Relaxed surfaces of Al14Mn12Pb3 (P4/mmm)

Miller indices refer to the conventional cell with roughly a = 3.9 Å, c = 30.5 Å. A slab's termination, or an adsorbate's site, needn't be the most stable one. Unless it was free, the lattice is the bulk crystal's, which may come from another functional.

A (001) slab (28 Al, 24 Mn and 6 Pb atoms, net moment 0.1 μB), relaxed in r2SCAN with the first 52 atoms held:
58
Lattice="3.9198 0 0 0 3.9198 0 0 0 73.263" pbc="T T F"
Al 1.96 0 11.711
Al 0 1.96 11.711
Mn 0 0 13.488
Mn 1.96 1.96 13.452
Al 1.96 0 15.255
Al 0 1.96 15.255
Mn 0 0 17.047
Mn 1.96 1.96 17.05
Al 1.96 0 18.85
Al 0 1.96 18.85
Mn 0 0 20.657
Mn 1.96 1.96 20.659
Al 1.96 0 22.457
Al 0 1.96 22.457
Mn 0 0 24.256
Mn 1.96 1.96 24.255
Al 1.96 0 26.063
Al 0 1.96 26.063
Mn 0 0 27.867
Mn 1.96 1.96 27.863
Al 1.96 0 29.659
Al 0 1.96 29.659
Mn 0 0 31.426
Mn 1.96 1.96 31.462
Al 1.96 0 33.203
Al 0 1.96 33.203
Pb 0 0 35.559
Pb 1.96 1.96 37.704
Pb 0 0 39.848
Al 1.96 0 42.204
Al 0 1.96 42.204
Mn 1.96 1.96 43.945
Mn 0 0 43.981
Al 1.96 0 45.748
Al 0 1.96 45.748
Mn 0 0 47.54
Mn 1.96 1.96 47.544
Al 1.96 0 49.344
Al 0 1.96 49.344
Mn 0 0 51.151
Mn 1.96 1.96 51.152
Al 1.96 0 52.95
Al 0 1.96 52.95
Mn 0 0 54.75
Mn 1.96 1.96 54.748
Al 1.96 0 56.557
Al 0 1.96 56.557
Mn 0 0 58.36
Mn 1.96 1.96 58.357
Al 1.96 0 60.152
Al 0 1.96 60.152
Mn 0 0 61.919
Pb 1.96 1.96 7.385
Pb 0 0 9.295
Mn 1.96 1.96 61.935
Al 1.96 0 63.716
Al 0 1.96 63.716
Pb 0 0 66.002

A (001) slab (56 Al, 48 Mn and 12 Pb atoms, net moment 0.7 μB), relaxed in r2SCAN:
116
Lattice="3.9198 0 0 0 7.8395 0 0 0 75.4071" pbc="T T F"
Pb 1.96 1.96 7.731
Pb 0 3.951 9.402
Pb 0 7.809 9.402
Al 1.96 0.022 11.737
Al 0 1.96 11.714
Al 1.96 3.898 11.737
Al 0 5.88 11.728
Mn 1.96 5.88 13.425
Mn 0 0.004 13.505
Mn 1.96 1.96 13.463
Mn 0 3.915 13.505
Al 0 1.96 15.263
Al 1.96 3.923 15.258
Al 0 5.88 15.254
Al 1.96 7.836 15.258
Mn 1.96 1.96 17.051
Mn 0 3.923 17.051
Mn 1.96 5.88 17.057
Mn 0 7.836 17.051
Al 1.96 0.001 18.854
Al 0 1.96 18.852
Al 1.96 3.919 18.854
Al 0 5.88 18.858
Mn 0 0 20.66
Mn 1.96 1.96 20.663
Mn 0 3.919 20.66
Mn 1.96 5.88 20.668
Al 1.96 0.001 22.463
Al 0 1.96 22.463
Al 1.96 3.919 22.463
Al 0 5.88 22.463
Mn 0 0 24.264
Mn 1.96 1.96 24.261
Mn 0 3.92 24.264
Mn 1.96 5.88 24.258
Al 0 1.96 26.07
Al 1.96 3.921 26.07
Al 0 5.88 26.07
Al 1.96 7.839 26.07
Mn 0 0 27.873
Mn 1.96 1.96 27.869
Mn 0 3.92 27.873
Mn 1.96 5.88 27.871
Al 1.96 0.001 29.665
Al 0 1.96 29.665
Al 1.96 3.919 29.665
Al 0 5.88 29.665
Mn 0 0 31.431
Mn 0 3.92 31.431
Mn 1.96 1.96 31.468
Mn 1.96 5.88 31.466
Al 1.96 0 33.206
Al 0 1.96 33.206
Al 1.96 3.92 33.206
Al 0 5.88 33.205
Pb 0 3.921 35.562
Pb 0 7.838 35.562
Pb 1.96 1.96 37.702
Pb 1.96 5.88 37.705
Pb 0 0.001 39.845
Pb 0 3.919 39.845
Al 1.96 0 42.201
Al 0 1.96 42.202
Al 1.96 3.92 42.201
Al 0 5.88 42.201
Mn 1.96 1.96 43.941
Mn 1.96 5.88 43.939
Mn 0 0 43.976
Mn 0 3.92 43.976
Al 1.96 -0.001 45.742
Al 0 1.96 45.742
Al 1.96 3.92 45.742
Al 0 5.88 45.742
Mn 0 0 47.534
Mn 1.96 1.96 47.536
Mn 0 3.92 47.534
Mn 1.96 5.88 47.538
Al 1.96 0.001 49.337
Al 0 1.96 49.338
Al 1.96 3.919 49.337
Al 0 5.88 49.337
Mn 0 0 51.143
Mn 1.96 1.96 51.149
Mn 0 3.92 51.143
Mn 1.96 5.88 51.146
Al 1.96 -0.001 52.944
Al 0 1.96 52.944
Al 1.96 3.92 52.944
Al 0 5.88 52.944
Mn 0 0 54.747
Mn 1.96 1.96 54.739
Mn 0 3.92 54.747
Mn 1.96 5.88 54.744
Al 0 1.96 56.55
Al 1.96 -0.001 56.553
Al 1.96 3.92 56.553
Al 0 5.88 56.555
Mn 0 0.003 58.356
Mn 1.96 1.96 58.35
Mn 0 3.917 58.356
Mn 1.96 5.88 58.356
Al 1.96 0.003 60.149
Al 1.96 3.916 60.149
Al 0 5.88 60.144
Al 0 1.96 60.153
Mn 0 3.924 61.902
Mn 1.96 5.88 61.944
Mn 0 7.835 61.902
Mn 1.96 1.96 61.983
Al 0 1.96 63.679
Al 1.96 3.942 63.67
Al 0 5.88 63.694
Al 1.96 7.817 63.67
Pb 0 0.031 66.005
Pb 0 3.889 66.005
Pb 1.96 5.88 67.676

A (100) slab (84 Al, 72 Mn and 18 Pb atoms), relaxed in r2SCAN with the first 58 atoms held:
174
Lattice="3.9198 0 0 0 60.9871 0 0 0 24.2194" pbc="T T F"
Al 0 0 11.13
Mn 1.96 1.798 11.13
Al 0 3.606 11.13
Mn 1.96 5.406 11.13
Al 0 7.202 11.13
Mn 1.96 9.005 11.13
Al 0 10.746 11.13
Pb 1.96 15.247 11.13
Al 0 19.747 11.13
Mn 1.96 21.489 11.13
Al 0 23.292 11.13
Mn 1.96 25.087 11.13
Al 0 26.887 11.13
Mn 1.96 28.696 11.13
Al 0 30.494 11.13
Mn 1.96 32.292 11.13
Al 0 34.1 11.13
Mn 1.96 35.9 11.13
Al 0 37.695 11.13
Mn 1.96 39.499 11.13
Al 0 41.24 11.13
Pb 1.96 45.74 11.13
Al 0 50.241 11.13
Mn 1.96 51.982 11.13
Al 0 53.785 11.13
Mn 1.96 55.581 11.13
Al 0 57.381 11.13
Mn 1.96 59.189 11.13
Al 1.96 0 13.09
Mn 0 1.8 13.09
Al 1.96 3.606 13.09
Mn 0 5.41 13.09
Al 1.96 7.202 13.09
Mn 0 8.969 13.09
Al 1.96 10.746 13.09
Pb 0 13.103 13.09
Pb 0 17.391 13.09
Al 1.96 19.747 13.09
Mn 0 21.525 13.09
Al 1.96 23.292 13.09
Mn 0 25.084 13.09
Al 1.96 26.887 13.09
Mn 0 28.694 13.09
Al 1.96 30.494 13.09
Mn 0 32.293 13.09
Al 1.96 34.1 13.09
Mn 0 35.904 13.09
Al 1.96 37.695 13.09
Mn 0 39.462 13.09
Al 1.96 41.24 13.09
Pb 0 43.596 13.09
Pb 0 47.885 13.09
Al 1.96 50.241 13.09
Mn 0 52.018 13.09
Al 1.96 53.785 13.09
Mn 0 55.577 13.09
Al 1.96 57.381 13.09
Mn 0 59.188 13.09
Mn 1.96 1.807 7.131
Mn 1.96 5.405 7.126
Al 0 7.184 7.147
Al 0 23.31 7.147
Mn 1.96 25.089 7.126
Mn 1.96 28.687 7.131
Mn 1.96 32.301 7.131
Mn 1.96 35.899 7.126
Al 0 37.677 7.147
Al 0 53.803 7.147
Mn 1.96 55.582 7.126
Mn 1.96 59.18 7.131
Al 0 0 7.168
Al 0 3.612 7.183
Mn 1.96 8.929 7.155
Al 0 10.623 7.159
Al 0 19.871 7.159
Mn 1.96 21.564 7.155
Al 0 26.882 7.183
Al 0 30.494 7.168
Al 0 34.106 7.183
Mn 1.96 39.423 7.155
Al 0 41.116 7.159
Al 0 50.365 7.159
Mn 1.96 52.058 7.155
Al 0 57.375 7.183
Pb 1.96 15.247 7.845
Pb 1.96 45.74 7.845
Al 1.96 0 9.135
Mn 0 1.801 9.148
Al 1.96 3.615 9.143
Mn 0 5.409 9.149
Al 1.96 7.174 9.147
Al 1.96 10.662 9.101
Pb 0 12.965 9.144
Pb 0 17.529 9.144
Al 1.96 19.831 9.101
Al 1.96 23.32 9.147
Mn 0 25.084 9.149
Al 1.96 26.878 9.143
Mn 0 28.693 9.148
Al 1.96 30.494 9.135
Mn 0 32.294 9.148
Al 1.96 34.109 9.143
Mn 0 35.903 9.149
Al 1.96 37.668 9.147
Al 1.96 41.156 9.101
Pb 0 43.459 9.144
Pb 0 48.022 9.144
Al 1.96 50.325 9.101
Al 1.96 53.813 9.147
Mn 0 55.578 9.149
Al 1.96 57.372 9.143
Mn 0 59.186 9.148
Mn 0 8.9 9.177
Mn 0 21.594 9.177
Mn 0 39.393 9.177
Mn 0 52.087 9.177
Pb 1.96 15.247 15.002
Pb 1.96 45.74 15.002
Al 0 0 15.08
Mn 1.96 1.806 15.072
Al 0 3.615 15.077
Mn 1.96 5.42 15.07
Al 0 7.189 15.083
Mn 1.96 8.969 15.064
Al 0 10.72 15.056
Al 0 19.774 15.056
Mn 1.96 21.525 15.064
Al 0 23.304 15.083
Mn 1.96 25.074 15.07
Al 0 26.878 15.077
Mn 1.96 28.687 15.072
Al 0 30.494 15.08
Mn 1.96 32.3 15.072
Al 0 34.109 15.077
Mn 1.96 35.913 15.07
Al 0 37.683 15.083
Mn 1.96 39.462 15.064
Al 0 41.214 15.056
Al 0 50.267 15.056
Mn 1.96 52.018 15.064
Al 0 53.798 15.083
Mn 1.96 55.568 15.07
Al 0 57.372 15.077
Mn 1.96 59.181 15.072
Pb 0 13.035 16.855
Pb 0 17.458 16.855
Pb 0 43.529 16.855
Pb 0 47.952 16.855
Al 1.96 0 17.047
Al 1.96 3.614 17.041
Al 1.96 10.794 16.959
Al 1.96 19.7 16.959
Al 1.96 26.88 17.041
Al 1.96 30.494 17.047
Al 1.96 34.108 17.041
Al 1.96 41.287 16.959
Al 1.96 50.194 16.959
Al 1.96 57.373 17.041
Mn 0 1.805 17.082
Mn 0 5.399 17.096
Al 1.96 7.184 17.062
Mn 0 8.969 17.078
Mn 0 21.525 17.078
Al 1.96 23.31 17.062
Mn 0 25.095 17.096
Mn 0 28.688 17.082
Mn 0 32.299 17.082
Mn 0 35.892 17.096
Al 1.96 37.677 17.062
Mn 0 39.463 17.078
Mn 0 52.018 17.078
Al 1.96 53.803 17.062
Mn 0 55.588 17.096
Mn 0 59.182 17.082

A (102) slab (84 Al, 72 Mn and 18 Pb atoms), relaxed in r2SCAN with the first 98 atoms held:
174
Lattice="3.9198 0 0 0 62.9704 0 0 0 29.2622" pbc="T T F"
Mn 1.96 21.3 11.44
Mn 1.96 52.785 11.44
Al 0 6.487 11.679
Al 0 37.972 11.679
Al 1.96 30.509 11.784
Al 1.96 61.994 11.784
Al 0 23.046 11.889
Al 0 54.531 11.889
Mn 1.96 8.233 12.128
Mn 1.96 39.719 12.128
Mn 0 0.767 12.232
Mn 0 32.252 12.232
Pb 0 16.843 12.318
Mn 1.96 24.785 12.336
Pb 0 48.328 12.318
Mn 1.96 56.27 12.336
Al 0 9.92 12.561
Al 0 41.405 12.561
Al 1.96 2.517 12.682
Al 1.96 34.002 12.682
Al 0 26.528 12.784
Al 0 58.013 12.784
Al 1.96 19.126 12.904
Al 1.96 50.611 12.904
Mn 0 4.264 13.131
Mn 0 35.749 13.131
Mn 1.96 28.28 13.234
Mn 1.96 59.765 13.234
Mn 0 20.847 13.347
Mn 0 52.332 13.347
Al 1.96 5.999 13.577
Al 1.96 37.484 13.577
Pb 1.96 14.279 13.682
Al 0 30.021 13.682
Pb 1.96 45.764 13.682
Al 0 61.506 13.682
Al 1.96 22.558 13.787
Al 1.96 54.043 13.787
Mn 0 7.71 14.017
Mn 0 39.196 14.017
Mn 1.96 0.277 14.13
Mn 1.96 31.763 14.13
Mn 0 24.294 14.233
Mn 0 55.779 14.233
Al 1.96 9.432 14.46
Al 1.96 40.917 14.46
Al 0 2.029 14.58
Al 0 33.514 14.58
Al 1.96 26.04 14.682
Al 1.96 57.525 14.682
Al 0 18.638 14.803
Al 0 50.123 14.803
Mn 1.96 3.772 15.028
Pb 0 11.714 15.046
Mn 1.96 35.257 15.028
Pb 0 43.199 15.046
Mn 0 27.79 15.132
Mn 0 59.275 15.132
Mn 1.96 20.324 15.236
Mn 1.96 51.809 15.236
Al 0 5.511 15.475
Al 0 36.996 15.475
Al 1.96 29.533 15.58
Al 1.96 61.018 15.58
Al 0 22.07 15.685
Al 0 53.555 15.685
Mn 1.96 7.257 15.924
Mn 1.96 38.743 15.924
Mn 0 31.276 16.028
Mn 0 62.761 16.028
Pb 0 15.867 16.114
Mn 1.96 23.809 16.132
Pb 0 47.352 16.114
Mn 1.96 55.294 16.132
Al 0 8.944 16.358
Al 0 40.429 16.358
Al 1.96 1.541 16.478
Al 1.96 33.026 16.478
Al 0 25.552 16.58
Al 0 57.037 16.58
Al 1.96 18.15 16.701
Al 1.96 49.635 16.701
Mn 0 3.288 16.927
Mn 0 34.773 16.927
Mn 1.96 27.304 17.031
Mn 1.96 58.789 17.031
Mn 0 19.871 17.143
Mn 0 51.356 17.143
Al 1.96 5.023 17.373
Al 1.96 36.508 17.373
Pb 1.96 13.303 17.478
Al 0 29.045 17.478
Pb 1.96 44.788 17.478
Al 0 60.53 17.478
Al 1.96 21.582 17.583
Al 1.96 53.067 17.583
Mn 0 6.734 17.813
Mn 0 38.22 17.813
Al 0 20.604 7.231
Al 0 52.089 7.231
Mn 1.96 22.275 7.632
Mn 1.96 53.76 7.632
Al 0 24.008 8.04
Al 0 55.493 8.04
Mn 1.96 25.762 8.458
Mn 1.96 57.248 8.458
Pb 0 17.801 8.682
Pb 0 49.286 8.682
Al 0 27.506 8.963
Al 0 58.991 8.963
Al 1.96 20.068 9.082
Al 1.96 51.553 9.082
Mn 1.96 29.271 9.376
Mn 1.96 60.757 9.376
Mn 0 21.833 9.574
Mn 0 53.318 9.574
Al 0 31.007 9.872
Al 0 62.492 9.872
Al 1.96 23.552 9.973
Al 1.96 55.037 9.973
Mn 1.96 1.276 10.288
Pb 1.96 14.932 10.324
Mn 1.96 32.761 10.288
Pb 1.96 46.417 10.324
Mn 0 25.273 10.411
Mn 0 56.758 10.411
Al 0 3.01 10.78
Al 0 34.495 10.78
Al 1.96 27.013 10.855
Al 1.96 58.498 10.855
Al 0 19.61 10.994
Al 0 51.095 10.994
Mn 1.96 4.768 11.186
Mn 1.96 36.253 11.186
Mn 0 28.766 11.318
Mn 0 60.252 11.318
Pb 0 12.604 11.588
Pb 0 44.089 11.588
Mn 1.96 30.788 17.949
Mn 1.96 62.273 17.949
Mn 0 23.306 18.084
Mn 0 54.791 18.084
Al 1.96 8.473 18.266
Al 1.96 39.958 18.266
Al 0 1.054 18.411
Al 0 32.54 18.411
Al 1.96 25.062 18.484
Al 1.96 56.548 18.484
Pb 0 10.708 18.753
Pb 0 42.193 18.753
Mn 1.96 2.795 18.856
Mn 1.96 34.28 18.856
Mn 0 26.798 18.974
Mn 0 58.283 18.974
Al 0 4.525 19.281
Al 0 36.01 19.281
Al 1.96 28.542 19.394
Al 1.96 60.027 19.394
Mn 1.96 6.255 19.646
Mn 1.96 37.74 19.646
Mn 0 30.276 19.887
Mn 0 61.761 19.887
Al 0 7.924 20.193
Al 0 39.409 20.193
Al 1.96 0.559 20.307
Al 1.96 32.044 20.307
Mn 0 2.307 20.818
Mn 0 33.792 20.818
Al 1.96 4.089 21.206
Al 1.96 35.574 21.206
Mn 0 5.753 21.584
Mn 0 37.238 21.584
Al 1.96 7.186 22.08
Al 1.96 38.672 22.08

A (203) slab (84 Al, 72 Mn and 18 Pb atoms, net moment 0.6 μB), relaxed in r2SCAN with the first 106 atoms held:
174
Lattice="3.9198 0 0 0 62.1105 0 0 0 30.0357" pbc="T T F"
Mn 0 1.025 11.51
Mn 1.96 32.079 11.509
Al 1.96 22.87 11.73
Pb 0 43.55 11.725
Al 0 53.926 11.73
Al 1.96 2.799 11.852
Al 0 33.854 11.852
Pb 1.96 14.6 12.131
Mn 0 24.63 12.069
Mn 1.96 55.689 12.07
Mn 0 4.57 12.193
Mn 1.96 35.622 12.193
Al 1.96 26.401 12.411
Al 0 57.456 12.411
Al 1.96 6.329 12.533
Al 0 37.385 12.533
Pb 0 47.761 12.537
Mn 0 28.175 12.753
Mn 1.96 59.232 12.753
Mn 0 8.065 12.867
Mn 1.96 39.155 12.874
Al 0 19.019 12.983
Al 1.96 50.074 12.983
Al 1.96 29.942 13.093
Al 0 60.997 13.093
Al 1.96 9.81 13.204
Al 0 40.865 13.204
Mn 1.96 20.729 13.313
Mn 0 51.82 13.32
Mn 1.96 0.652 13.434
Mn 0 31.709 13.434
Pb 0 12.124 13.65
Al 0 22.499 13.654
Al 1.96 53.555 13.654
Al 0 2.428 13.776
Al 1.96 33.483 13.776
Mn 1.96 24.262 13.994
Mn 0 55.314 13.994
Mn 1.96 4.195 14.117
Mn 0 35.254 14.118
Pb 1.96 45.284 14.056
Al 0 26.03 14.335
Al 1.96 57.085 14.335
Al 0 5.958 14.457
Pb 0 16.334 14.462
Al 1.96 37.014 14.457
Mn 1.96 27.806 14.677
Mn 0 58.859 14.677
Mn 1.96 7.729 14.798
Mn 0 38.749 14.791
Al 1.96 18.648 14.908
Al 0 49.703 14.908
Al 0 29.571 15.018
Al 1.96 60.626 15.018
Al 0 9.439 15.128
Al 1.96 40.494 15.128
Mn 0 20.393 15.244
Mn 1.96 51.413 15.237
Mn 0 0.283 15.359
Mn 1.96 31.336 15.358
Al 1.96 22.128 15.579
Pb 0 42.808 15.574
Al 0 53.184 15.579
Al 1.96 2.057 15.701
Al 0 33.112 15.701
Mn 0 23.888 15.918
Mn 1.96 54.947 15.919
Mn 0 3.828 16.042
Pb 1.96 13.858 15.98
Mn 1.96 34.88 16.041
Al 1.96 25.659 16.259
Al 0 56.714 16.259
Al 1.96 5.587 16.381
Al 0 36.643 16.381
Pb 0 47.018 16.386
Mn 0 27.433 16.602
Mn 1.96 58.49 16.602
Mn 0 7.322 16.716
Mn 1.96 38.413 16.723
Al 0 18.277 16.832
Al 1.96 49.332 16.832
Al 1.96 29.2 16.942
Al 0 60.255 16.942
Al 1.96 9.068 17.052
Al 0 40.123 17.052
Mn 1.96 19.987 17.162
Mn 0 51.077 17.169
Mn 0 30.967 17.283
Mn 1.96 62.021 17.283
Pb 0 11.381 17.499
Al 0 21.757 17.503
Al 1.96 52.813 17.503
Al 0 1.686 17.625
Al 1.96 32.741 17.625
Mn 1.96 23.52 17.843
Mn 0 54.572 17.842
Pb 1.96 44.542 17.905
Mn 1.96 3.453 17.966
Mn 0 34.512 17.967
Al 0 25.288 18.184
Al 1.96 56.343 18.184
Al 0 5.216 18.306
Pb 0 15.592 18.31
Al 1.96 36.272 18.306
Mn 1.96 27.063 18.526
Mn 0 58.117 18.526
Al 0 51.232 7.229
Mn 1.96 52.911 7.534
Al 0 54.651 7.831
Mn 1.96 56.425 8.139
Al 0 58.196 8.533
Pb 0 48.53 8.824
Mn 1.96 59.983 8.829
Al 0 19.79 9.149
Al 1.96 50.808 9.122
Al 0 61.753 9.215
Mn 1.96 1.421 9.529
Mn 1.96 21.466 9.468
Mn 0 52.582 9.505
Al 0 23.223 9.777
Al 1.96 54.314 9.792
Al 0 3.178 9.925
Mn 1.96 25.001 10.089
Mn 0 56.06 10.119
Mn 1.96 4.957 10.217
Al 0 26.769 10.484
Al 1.96 57.823 10.454
Al 0 6.717 10.579
Pb 1.96 45.86 10.565
Pb 0 17.076 10.757
Mn 1.96 28.553 10.779
Mn 0 59.602 10.805
Mn 1.96 8.474 10.931
Al 1.96 19.378 11.049
Al 0 50.453 11.051
Al 1.96 61.374 11.14
Al 0 30.318 11.16
Al 0 10.172 11.273
Mn 0 21.151 11.428
Mn 1.96 52.173 11.42
Mn 0 38.013 18.617
Mn 1.96 6.962 18.653
Al 1.96 17.865 18.733
Al 0 28.824 18.893
Al 1.96 59.874 18.878
Al 0 8.671 18.964
Al 1.96 39.777 18.981
Mn 0 19.636 19.13
Mn 1.96 30.595 19.235
Pb 0 42.043 19.318
Mn 0 61.64 19.255
Al 1.96 21.384 19.447
Pb 1.96 13.13 19.512
Al 1.96 1.317 19.556
Al 0 32.374 19.585
Mn 0 23.136 19.819
Mn 0 3.066 19.939
Mn 1.96 34.141 19.921
Al 1.96 24.909 20.115
Al 0 35.902 20.235
Al 1.96 4.82 20.25
Mn 0 26.669 20.504
Mn 1.96 37.649 20.486
Mn 0 6.577 20.625
Al 1.96 8.416 20.85
Al 1.96 28.44 20.821
Al 0 39.339 20.929
Pb 0 10.682 21.078
Mn 0 30.209 21.208
Al 1.96 32.002 21.508
Mn 0 33.782 21.904
Al 1.96 35.587 22.183
Mn 0 37.265 22.457
Al 1.96 38.721 22.863

A (203) slab (84 Al, 72 Mn and 18 Pb atoms, net moment 0.1 μB), relaxed in r2SCAN with the first 112 atoms held:
174
Lattice="3.9198 0 0 0 62.1105 0 0 0 30.4819" pbc="T T F"
Mn 0 1.025 11.51
Mn 1.96 32.079 11.509
Al 1.96 22.87 11.73
Al 0 53.926 11.73
Al 1.96 2.799 11.852
Al 0 33.854 11.852
Pb 1.96 14.6 12.131
Mn 0 24.63 12.069
Mn 1.96 55.689 12.07
Mn 0 4.57 12.193
Mn 1.96 35.622 12.193
Al 1.96 26.401 12.411
Al 0 57.456 12.411
Al 1.96 6.329 12.533
Al 0 37.385 12.533
Pb 0 47.761 12.537
Mn 0 28.175 12.753
Mn 1.96 59.232 12.753
Mn 0 8.065 12.867
Mn 1.96 39.155 12.874
Al 0 19.019 12.983
Al 1.96 50.074 12.983
Al 1.96 29.942 13.093
Al 0 60.997 13.093
Al 1.96 9.81 13.204
Al 0 40.865 13.204
Mn 1.96 20.729 13.313
Mn 0 51.82 13.32
Mn 1.96 0.652 13.434
Mn 0 31.709 13.434
Pb 0 12.124 13.65
Al 0 22.499 13.654
Al 1.96 53.555 13.654
Al 0 2.428 13.776
Al 1.96 33.483 13.776
Mn 1.96 24.262 13.994
Mn 0 55.314 13.994
Mn 1.96 4.195 14.117
Mn 0 35.254 14.118
Pb 1.96 45.284 14.056
Al 0 26.03 14.335
Al 1.96 57.085 14.335
Al 0 5.958 14.457
Pb 0 16.334 14.462
Al 1.96 37.014 14.457
Mn 1.96 27.806 14.677
Mn 0 58.859 14.677
Mn 1.96 7.729 14.798
Mn 0 38.749 14.791
Al 1.96 18.648 14.908
Al 0 49.703 14.908
Al 0 29.571 15.018
Al 1.96 60.626 15.018
Al 0 9.439 15.128
Al 1.96 40.494 15.128
Mn 0 20.393 15.244
Mn 1.96 51.413 15.237
Mn 0 0.283 15.359
Mn 1.96 31.336 15.358
Al 1.96 22.128 15.579
Pb 0 42.808 15.574
Al 0 53.184 15.579
Al 1.96 2.057 15.701
Al 0 33.112 15.701
Mn 0 23.888 15.918
Mn 1.96 54.947 15.919
Mn 0 3.828 16.042
Pb 1.96 13.858 15.98
Mn 1.96 34.88 16.041
Al 1.96 25.659 16.259
Al 0 56.714 16.259
Al 1.96 5.587 16.381
Al 0 36.643 16.381
Pb 0 47.018 16.386
Mn 0 27.433 16.602
Mn 1.96 58.49 16.602
Mn 0 7.322 16.716
Mn 1.96 38.413 16.723
Al 0 18.277 16.832
Al 1.96 49.332 16.832
Al 1.96 29.2 16.942
Al 0 60.255 16.942
Al 1.96 9.068 17.052
Al 0 40.123 17.052
Mn 1.96 19.987 17.162
Mn 0 51.077 17.169
Mn 0 30.967 17.283
Mn 1.96 62.021 17.283
Pb 0 11.381 17.499
Al 0 21.757 17.503
Al 1.96 52.813 17.503
Al 0 1.686 17.625
Al 1.96 32.741 17.625
Mn 1.96 23.52 17.843
Mn 0 54.572 17.842
Pb 1.96 44.542 17.905
Mn 1.96 3.453 17.966
Mn 0 34.512 17.967
Al 0 25.288 18.184
Al 1.96 56.343 18.184
Al 0 5.216 18.306
Pb 0 15.592 18.31
Al 1.96 36.272 18.306
Mn 1.96 27.063 18.526
Mn 0 58.117 18.526
Mn 1.96 6.987 18.647
Mn 0 38.007 18.64
Al 1.96 17.906 18.757
Al 0 28.829 18.867
Al 1.96 59.884 18.867
Al 0 8.696 18.977
Al 1.96 39.752 18.977
Al 0 51.271 7.202
Mn 1.96 52.969 7.509
Al 0 54.689 7.83
Mn 1.96 56.444 8.154
Al 0 58.204 8.529
Pb 0 48.63 8.722
Mn 1.96 59.984 8.83
Al 1.96 50.843 9.091
Al 0 19.793 9.151
Al 0 61.75 9.214
Mn 1.96 1.419 9.528
Mn 1.96 21.467 9.469
Mn 0 52.591 9.489
Al 0 23.222 9.777
Al 1.96 54.328 9.792
Al 0 3.178 9.925
Mn 1.96 25 10.088
Mn 0 56.077 10.127
Mn 1.96 4.958 10.218
Al 0 26.769 10.483
Al 1.96 57.83 10.458
Al 0 6.716 10.579
Pb 0 17.076 10.759
Mn 1.96 28.554 10.779
Mn 0 59.599 10.806
Mn 1.96 8.474 10.931
Al 1.96 19.379 11.048
Al 0 50.45 11.038
Al 1.96 61.371 11.14
Al 0 30.319 11.158
Al 0 10.171 11.273
Mn 0 21.152 11.429
Mn 1.96 52.178 11.417
Mn 0 19.648 19.126
Mn 1.96 30.597 19.223
Mn 0 61.645 19.255
Al 1.96 21.383 19.448
Pb 0 42.05 19.417
Pb 1.96 13.135 19.511
Al 1.96 1.318 19.558
Al 0 32.376 19.574
Mn 0 23.136 19.819
Mn 0 3.071 19.939
Mn 1.96 34.151 19.913
Al 1.96 24.912 20.113
Al 1.96 4.832 20.245
Al 0 35.897 20.266
Mn 0 26.679 20.497
Mn 0 6.588 20.619
Mn 1.96 37.652 20.583
Al 1.96 28.449 20.807
Al 1.96 8.423 20.859
Al 0 39.35 20.897
Pb 0 10.691 21.097
Mn 0 30.213 21.189
Pb 1.96 43.89 21.188
Al 1.96 32.004 21.496
Mn 0 33.753 21.886
Al 1.96 35.513 22.197
Mn 0 37.281 22.581
Al 1.96 39.135 22.777
Pb 0 41.527 22.845
